Relaxed surfaces of InSb (Cmcm)

Miller indices refer to the conventional cell with roughly a = 6.1 Å, b = 6.4 Å, c = 18.0 Å. A slab's termination, or an adsorbate's site, needn't be the most stable one. Unless it was free, the lattice is the bulk crystal's, which may come from another functional.

A (001) slab with N added as an adsorbate (In12NSb12), relaxed in RPBE with the first 18 atoms held:
25
Lattice="4.3339 4.4023 0 -4.4718 4.4023 0 0 0 30.4976" pbc="T T F"
Sb -2.27 2.235 5.91
Sb 2.133 2.235 5.91
In -0.052 0.051 5.982
In -0.121 4.453 5.982
In -2.054 2.022 8.932
In -2.123 6.424 8.932
Sb -4.288 4.222 9.29
Sb 0.114 4.222 9.29
Sb -0.183 0.181 12.135
Sb -0.252 4.583 12.135
In -2.418 2.381 12.493
In 1.985 2.381 12.493
Sb -1.928 1.898 15.505
In -4.156 4.091 15.505
In 0.247 4.091 15.505
Sb -1.997 6.3 15.505
In -2.418 2.381 18.517
In 1.985 2.381 18.517
Sb -0.272 4.528 18.695
Sb -0.156 0.167 18.966
Sb 0.021 3.478 21.347
In 1.585 6.064 21.575
In -1.835 5.776 21.817
Sb -0.118 0.15 21.96
N -0.175 6.994 22.498

A (001) slab with N added as an adsorbate (In12NSb12), relaxed in RPBE with the first 18 atoms held:
25
Lattice="4.3339 4.4023 0 -4.4718 4.4023 0 0 0 30.4976" pbc="T T F"
Sb -2.27 2.235 5.91
Sb 2.133 2.235 5.91
In -0.052 0.051 5.982
In -0.121 4.453 5.982
In -2.054 2.022 8.932
In -2.123 6.424 8.932
Sb -4.288 4.222 9.29
Sb 0.114 4.222 9.29
Sb -0.183 0.181 12.135
Sb -0.252 4.583 12.135
In -2.418 2.381 12.493
In 1.985 2.381 12.493
Sb -1.928 1.898 15.505
In -4.156 4.091 15.505
In 0.247 4.091 15.505
Sb -1.997 6.3 15.505
In -2.418 2.381 18.517
In 1.985 2.381 18.517
Sb -0.174 4.576 19.01
Sb 4.169 4.451 19.099
In -1.522 2.321 21.606
In -2.629 5.984 21.604
Sb 0.257 4.68 21.925
Sb -0.412 8.22 22.011
N 0.818 6.629 22.492

A (001) slab with N added as an adsorbate (In12NSb12), relaxed in RPBE with the first 18 atoms held:
25
Lattice="4.3339 4.4023 0 -4.4718 4.4023 0 0 0 30.4976" pbc="T T F"
Sb -2.27 2.235 5.91
Sb 2.133 2.235 5.91
In -0.052 0.051 5.982
In -0.121 4.453 5.982
In -2.054 2.022 8.932
In -2.123 6.424 8.932
Sb -4.288 4.222 9.29
Sb 0.114 4.222 9.29
Sb -0.183 0.181 12.135
Sb -0.252 4.583 12.135
In -2.418 2.381 12.493
In 1.985 2.381 12.493
Sb -1.928 1.898 15.505
In -4.156 4.091 15.505
In 0.247 4.091 15.505
Sb -1.997 6.3 15.505
In -2.418 2.381 18.517
In 1.985 2.381 18.517
Sb -0.17 4.548 18.983
Sb 4.136 4.552 19.043
In -2.485 2.565 21.651
In -1.751 5.924 21.658
Sb 0.469 3.787 21.817
Sb 4.002 4.434 21.979
N 2.024 4.968 22.513
